Relaxed structures: Mg0.125Zn0.875O/ZnO on Cd0.25Zn0.75O(0001)

Each layer is strained to the substrate's lattice, and an alloy is one quasirandom cell.

A superlattice of the two layers (Mg4O48Zn44), relaxed in r2SCAN:
96
Lattice="6.64 0 0 -3.32 5.7504 0 0 0 30.228" pbc="T T T"
O 1.655 0.96 0.682
O 4.985 0.96 0.682
O 0 3.82 0.704
O 3.32 3.832 0.686
Mg 0 1.905 1.194
Zn 3.32 1.907 1.21
Zn -1.658 4.798 1.208
Zn 1.658 4.798 1.208
O 0 1.931 3.167
O 3.32 1.916 3.205
O -1.651 4.791 3.203
O 1.651 4.791 3.203
Zn 1.642 0.961 3.719
Zn 4.998 0.961 3.719
Mg 0 3.832 3.715
Zn 3.32 3.845 3.711
O 1.654 0.958 5.716
O 4.986 0.958 5.716
O 0 3.828 5.689
O 3.32 3.836 5.71
Zn 3.32 1.917 6.221
Zn -1.655 4.787 6.234
Zn 1.655 4.787 6.234
Zn 0 1.923 6.254
O 3.32 1.917 8.216
O -1.658 4.787 8.226
O 1.658 4.787 8.226
O 0 1.918 8.254
Zn 1.671 0.951 8.747
Zn 4.969 0.951 8.747
Zn 0 3.841 8.768
Zn 3.32 3.83 8.751
O 1.656 0.959 10.738
O 4.984 0.959 10.738
O 3.32 3.831 10.741
O 0 3.821 10.765
Mg 0 1.903 11.243
Zn 3.32 1.905 11.263
Zn -1.659 4.799 11.263
Zn 1.659 4.799 11.263
O 0 1.932 13.216
O 3.32 1.917 13.256
O -1.652 4.791 13.256
O 1.652 4.791 13.256
Zn 1.643 0.962 13.767
Zn 4.997 0.962 13.767
Mg 0 3.833 13.764
Zn 3.32 3.844 13.764
O 0 3.834 15.739
O 1.656 0.961 15.763
O 4.984 0.961 15.763
O 3.32 3.837 15.764
Zn 0 1.926 16.295
Zn 3.32 1.918 16.282
Zn -1.655 4.791 16.287
Zn 1.655 4.791 16.287
O 0 1.919 18.291
O 3.32 1.917 18.282
O -1.659 4.793 18.286
O 1.659 4.793 18.286
Zn 1.661 0.959 18.814
Zn 4.979 0.959 18.814
Zn 0 3.836 18.816
Zn 3.32 3.834 18.812
O 1.66 0.959 20.814
O 4.979 0.959 20.814
O 0 3.835 20.816
O 3.32 3.834 20.813
Zn 0 1.917 21.343
Zn 3.32 1.917 21.345
Zn -1.66 4.793 21.344
Zn 1.66 4.793 21.344
O 0 1.917 23.342
O 3.32 1.916 23.345
O -1.66 4.793 23.344
O 1.66 4.793 23.344
Zn 1.659 0.959 23.874
Zn 4.981 0.959 23.874
Zn 0 3.833 23.873
Zn 3.32 3.834 23.871
O 1.658 0.959 25.873
O 4.982 0.959 25.873
O 0 3.831 25.872
O 3.32 3.835 25.869
Zn 0 1.917 26.41
Zn 3.32 1.918 26.394
Zn -1.66 4.791 26.397
Zn 1.66 4.791 26.397
O 0 1.918 28.415
O 3.32 1.919 28.388
O -1.659 4.789 28.393
O 1.659 4.789 28.393
Zn 1.669 0.954 28.919
Zn 4.971 0.954 28.919
Zn 0 3.842 28.93
Zn 3.32 3.833 28.921

A superlattice of the two layers (Mg3O48Zn45), relaxed in r2SCAN:
96
Lattice="6.64 0 0 -3.32 5.7504 0 0 0 30.228" pbc="T T T"
O 0 1.928 0.68
O 3.32 1.918 0.685
O -1.651 4.79 0.682
O 1.651 4.789 0.682
Zn 1.651 0.955 1.201
Zn 4.989 0.955 1.201
Mg 0 3.835 1.196
Zn 3.32 3.845 1.195
O 1.656 0.958 3.199
O 4.984 0.958 3.199
O 0 3.83 3.17
O 3.32 3.837 3.193
Zn 0 1.924 3.734
Zn 3.32 1.919 3.706
Zn -1.655 4.788 3.719
Zn 1.655 4.788 3.719
O 0 1.918 5.734
O 3.32 1.918 5.701
O -1.658 4.788 5.711
O 1.658 4.788 5.711
Zn 1.671 0.953 6.231
Zn 4.969 0.953 6.231
Zn 3.32 3.831 6.237
Zn 0 3.842 6.251
O 1.656 0.96 8.221
O 4.984 0.96 8.221
O 0 3.821 8.247
O 3.32 3.831 8.227
Mg 0 1.904 8.726
Zn 3.32 1.906 8.749
Zn -1.659 4.8 8.748
Zn 1.659 4.8 8.748
O 0 1.932 10.698
O 3.32 1.917 10.742
O -1.651 4.791 10.74
O 1.652 4.791 10.74
Mg 0 3.832 11.249
Zn 3.32 3.845 11.248
Zn 1.642 0.961 11.252
Zn 4.998 0.961 11.252
O 1.656 0.96 13.248
O 4.984 0.96 13.248
O 0 3.832 13.222
O 3.32 3.836 13.248
Zn 0 1.924 13.785
Zn 3.32 1.917 13.761
Zn -1.655 4.79 13.77
Zn 1.655 4.79 13.77
O 0 1.918 15.776
O 3.32 1.916 15.763
O -1.659 4.792 15.767
O 1.658 4.792 15.767
Zn 1.663 0.958 16.295
Zn 4.977 0.958 16.295
Zn 0 3.836 16.301
Zn 3.32 3.833 16.291
O 1.66 0.958 18.293
O 4.98 0.958 18.293
O 0 3.834 18.297
O 3.32 3.833 18.29
Zn 0 1.916 18.823
Zn 3.32 1.917 18.822
Zn -1.661 4.792 18.823
Zn 1.661 4.792 18.823
O 0 1.916 20.821
O 3.32 1.917 20.82
O -1.66 4.792 20.821
O 1.66 4.792 20.821
Zn 0 3.834 21.349
Zn 1.66 0.958 21.35
Zn 4.98 0.958 21.35
Zn 3.32 3.834 21.35
O 1.66 0.958 23.347
O 4.98 0.958 23.347
O 0 3.833 23.346
O 3.32 3.834 23.348
Zn 0 1.917 23.875
Zn 3.32 1.916 23.873
Zn -1.659 4.791 23.875
Zn 1.659 4.791 23.875
O 0 1.919 25.871
O 3.32 1.917 25.868
O -1.659 4.791 25.872
O 1.659 4.791 25.872
Zn 1.66 0.959 26.393
Zn 4.98 0.959 26.393
Zn 0 3.834 26.404
Zn 3.32 3.833 26.395
O 1.662 0.96 28.387
O 4.978 0.96 28.387
O 0 3.835 28.404
O 3.32 3.833 28.39
Zn 0 1.91 28.919
Zn 3.32 1.917 28.918
Zn -1.666 4.797 28.916
Zn 1.666 4.797 28.916
